Relaxed point defects in Ag5V2O8 (P-4)

Each is one defect in a periodic cell, named by the atoms that it adds and removes. Nearby atoms may have rearranged, and its site needn't be the most stable one. Unless it was free, the lattice is the bulk crystal's, which may come from another functional.

One O vacancy (Ag20O31V8), relaxed in r2SCAN:
59
Lattice="6.0683 6.0683 -5.9877 6.0683 -6.0683 -5.9877 -6.0683 -6.0683 -5.9877" pbc="T T T"
O 4.443 -5.115 -15.167
O 7.025 -4.095 -14.369
V 5.368 -3.939 -14.141
Ag 3.106 -7.42 -13.338
Ag 9.076 -1.232 -13.17
Ag 2.724 -4.366 -12.973
O 0.987 -8.102 -12.451
O 4.905 -4.168 -12.522
O 0.949 -1.99 -12.419
Ag 0.104 -12.025 -11.97
O 4.054 -0.997 -11.502
O 10.23 -0.839 -11.4
O 3.733 -7.21 -11.239
O 1.782 -5.199 -11.055
Ag 4.939 -3.085 -10.611
V 3.094 -0.07 -10.45
Ag 1.574 -9.091 -10.404
Ag -1.186 -3.034 -10.364
Ag 7.936 -2.756 -10.413
Ag 1.751 -3.146 -10.3
V 9.366 0.139 -10.272
V 2.889 -6.173 -10.188
O 2.102 -1.158 -9.53
O -1.937 -5.144 -9.441
O 4.014 -5.132 -9.386
O 8.25 -0.861 -9.392
O 4.062 0.908 -9.383
Ag 6.043 -5.961 -9.198
O 1.977 -7.182 -9.047
Ag -0.087 -6.24 -8.833
O 5.278 -2.058 -8.671
Ag 6.082 0.005 -8.705
O -1.167 -8.412 -8.595
O 7.212 -4.07 -8.358
O -1.031 -2.172 -8.4
O 7.009 1.983 -8.292
O 0.941 -4.216 -8.178
V 6.148 -3.012 -7.512
Ag 2.75 -1.138 -7.508
Ag -3.02 -7.404 -7.446
Ag -2.955 -4.428 -7.416
Ag 2.996 -4.195 -7.413
Ag 2.901 1.892 -7.419
V 5.993 3.105 -7.399
V -0.067 -3.093 -7.303
O 5.024 -3.967 -6.559
O 0.909 -2.072 -6.354
O 4.839 2.287 -6.422
O -1.128 -3.999 -6.277
O 3.728 -0.758 -5.656
O -3.998 -5.059 -5.37
O 1.971 1.357 -5.242
O 2.432 -4.782 -5.125
Ag 4.783 -2.564 -4.797
V 2.944 0.183 -4.462
Ag -1.434 -3.102 -4.33
Ag 1.55 -2.898 -4.32
O 1.99 -0.863 -3.412
O -0.94 -1.961 -2.517
